Relaxed structures: P63/mmc PtSb(10-10) on P43212 Cu2S(100)

2 cells of PtSb(10-10) on 1 of Cu2S(100), with [1-210] along [010]; the film is strained by +0.7% and −4.6% in the plane and +2.4% along its normal. The learned potential PET-MAD placed the film on the substrate, for up to three pairs of terminations. DFT then relaxed up to 6 Å on each side of the interface, with the rest of the substrate held and the rest of the film rigid, and the same atoms of each slab alone.

The interface (48 Cu, 16 Pt, 24 S and 16 Sb atoms), relaxed in r2SCAN+rVV10:
104
Lattice="3.9683 0 0 0 11.1164 0 0 0 53.76" pbc="T T F"
S 3.116 5.2 7.183
Cu 1.091 4.646 8.005
Cu 2.473 6.883 8.331
S 1.672 2.599 9.368
Cu 3.048 4.66 9.464
S 1.759 8.558 9.472
Cu 0.516 6.676 10
Cu 3.611 1.926 10.131
Cu 3.755 9.27 10.296
Cu 1.052 4.152 10.824
S 3.874 0.057 11.508
Cu 2.306 7.589 11.483
Cu 1.549 1.723 11.674
S 3.488 5.53 11.706
Cu 1.882 10.221 12.247
Cu 0.033 3.749 13.104
Cu 3.316 0.922 13.587
S 1.994 2.779 13.592
Cu 0.652 6.48 13.576
S 1.974 8.337 13.572
Cu 0.005 9.259 14.234
Cu 1.99 4.636 14.914
S 0.01 0 15.556
Cu 1.332 1.857 15.56
S 3.958 5.558 15.576
Cu 2.636 7.415 15.571
Cu 1.979 10.194 16.218
Cu 3.963 3.701 16.898
Cu 0.652 6.48 17.545
S 1.974 8.337 17.54
Cu 3.316 0.922 17.555
S 1.994 2.779 17.56
Cu 0.005 9.259 18.202
Cu 1.99 4.636 18.882
S 0.01 0 19.524
Cu 1.332 1.857 19.529
S 3.958 5.558 19.544
Cu 2.636 7.415 19.539
Cu 1.979 10.194 20.186
Cu 3.963 3.701 20.866
Cu 3.316 0.922 21.524
S 1.994 2.779 21.528
Cu 0.652 6.48 21.513
S 1.974 8.337 21.508
Cu 0.005 9.259 22.171
Cu 1.99 4.636 22.85
S 0.01 0 23.492
Cu 1.332 1.857 23.497
S 3.958 5.558 23.512
Cu 2.636 7.415 23.508
Cu 1.979 10.194 24.155
Cu 3.963 3.701 24.834
Cu 3.316 0.922 25.492
S 1.994 2.779 25.497
Cu 0.652 6.48 25.481
S 1.974 8.337 25.477
Cu 3.958 9.357 26.108
Cu 1.801 4.587 26.867
S 0.205 0.075 27.44
S 3.798 5.577 27.451
Cu 2.628 7.629 27.485
Cu 1.587 1.946 27.65
Cu 2.169 10.186 28.094
Cu 0.29 3.84 28.848
Cu 0.657 6.998 28.925
Cu 3.311 1.081 29.305
S 2.251 3.115 29.561
S 2.224 8.426 29.571
Cu 0.251 8.84 30.637
Cu 1.215 1.735 30.895
S 3.908 11.042 31.201
Cu 1.948 10.929 32.278
Sb 0.413 8.157 33.148
Sb 0.421 2.801 33.161
Pt 2.382 1.331 34.398
Pt 2.398 6.831 34.433
Pt 2.375 9.57 34.438
Pt 2.396 4.076 34.467
Sb 0.397 11.02 35.54
Sb 0.415 5.464 35.591
Sb 2.416 2.66 36.807
Sb 2.416 8.247 36.814
Pt 0.431 1.268 38.01
Pt 0.432 4.067 38.034
Pt 0.431 6.835 38.01
Pt 0.433 9.63 38.052
Sb 2.417 5.45 39.314
Sb 2.417 11.008 39.314
Sb 0.433 2.671 40.441
Sb 0.433 8.229 40.441
Pt 2.416 1.285 41.71
Pt 2.417 4.057 41.713
Pt 2.416 6.843 41.71
Pt 2.417 9.615 41.713
Sb 0.433 5.448 42.954
Sb 0.433 11.007 42.954
Sb 2.416 2.668 44.138
Sb 2.416 8.226 44.138
Pt 0.431 1.264 45.288
Pt 0.428 4.071 45.286
Pt 0.431 6.822 45.288
Pt 0.428 9.629 45.286
Sb 2.419 5.448 46.589
Sb 2.419 11.006 46.589

The slab of P43212 Cu2S(100) alone (48 Cu and 24 S atoms), relaxed in r2SCAN+rVV10:
72
Lattice="3.9683 0 0 0 11.1164 0 0 0 38.4" pbc="T T F"
S 3.116 5.2 6.875
Cu 1.091 4.646 7.696
Cu 2.473 6.883 8.022
S 1.672 2.599 9.06
Cu 3.048 4.66 9.156
S 1.759 8.558 9.164
Cu 0.516 6.676 9.691
Cu 3.611 1.926 9.822
Cu 3.755 9.27 9.987
Cu 1.052 4.152 10.515
S 3.874 0.057 11.199
Cu 2.306 7.589 11.175
Cu 1.549 1.723 11.366
S 3.488 5.53 11.397
Cu 1.882 10.221 11.938
Cu 0.033 3.749 12.796
Cu 3.316 0.922 13.278
S 1.994 2.779 13.283
Cu 0.652 6.48 13.268
S 1.974 8.337 13.263
Cu 0.005 9.259 13.925
Cu 1.99 4.636 14.605
S 0.01 0 15.247
Cu 1.332 1.857 15.252
S 3.958 5.558 15.267
Cu 2.636 7.415 15.262
Cu 1.979 10.194 15.909
Cu 3.963 3.701 16.589
Cu 3.316 0.922 17.247
Cu 0.652 6.48 17.236
S 1.974 8.337 17.231
S 1.994 2.779 17.251
Cu 0.005 9.259 17.893
Cu 1.99 4.636 18.573
S 0.01 0 19.215
Cu 1.332 1.857 19.22
S 3.958 5.558 19.235
Cu 2.636 7.415 19.231
Cu 1.979 10.194 19.878
Cu 3.963 3.701 20.557
Cu 3.316 0.922 21.215
S 1.994 2.779 21.22
Cu 0.652 6.48 21.204
S 1.974 8.337 21.2
Cu 0.005 9.259 21.862
Cu 1.99 4.636 22.542
S 0.01 0 23.184
Cu 1.332 1.857 23.188
S 3.958 5.558 23.204
Cu 2.636 7.415 23.199
Cu 1.979 10.194 23.846
Cu 3.963 3.701 24.526
Cu 3.316 0.922 25.183
S 1.994 2.779 25.188
Cu 0.652 6.48 25.173
S 1.974 8.337 25.168
Cu 3.946 9.335 25.702
Cu 2.376 4.713 26.453
Cu 2.725 7.311 27.017
S 0.396 0.051 27.071
Cu 1.656 2.081 27.292
S 0.355 5.538 27.254
Cu 3.1 9.621 28.054
Cu 3.953 3.625 28.453
Cu 0.615 7.391 28.657
Cu 3.288 1.045 28.865
Cu 1.09 10.429 29.243
S 2.012 3.024 29.338
S 2.557 8.017 29.423
Cu 1.486 1.358 30.579
Cu 3.022 10.119 30.694
S 1.002 10.657 31.57

The strained slab of P63/mmc PtSb(10-10) alone (16 Pt and 16 Sb atoms), relaxed in r2SCAN+rVV10:
32
Lattice="3.9683 0 0 0 11.1164 0 0 0 26.88" pbc="T T F"
Sb 0.455 2.679 6.767
Sb 0.455 8.237 6.767
Pt 2.44 1.303 8.035
Pt 2.439 4.055 8.031
Pt 2.439 6.86 8.033
Pt 2.44 9.613 8.036
Sb 0.455 5.457 9.136
Sb 0.456 11.016 9.138
Sb 2.441 2.679 10.394
Sb 2.44 8.236 10.394
Pt 0.457 1.277 11.599
Pt 0.457 4.079 11.602
Pt 0.456 6.835 11.598
Pt 0.456 9.637 11.602
Sb 2.441 5.457 12.891
Sb 2.441 11.016 12.891
Sb 0.456 2.678 14.018
Sb 0.456 8.236 14.018
Pt 2.439 1.293 15.287
Pt 2.441 4.064 15.29
Pt 2.439 6.851 15.287
Pt 2.441 9.622 15.29
Sb 0.456 5.456 16.531
Sb 0.456 11.014 16.531
Sb 2.44 2.675 17.715
Sb 2.44 8.233 17.715
Pt 0.455 1.271 18.865
Pt 0.452 4.078 18.863
Pt 0.455 6.829 18.865
Pt 0.452 9.636 18.863
Sb 2.442 5.456 20.166
Sb 2.442 11.014 20.166
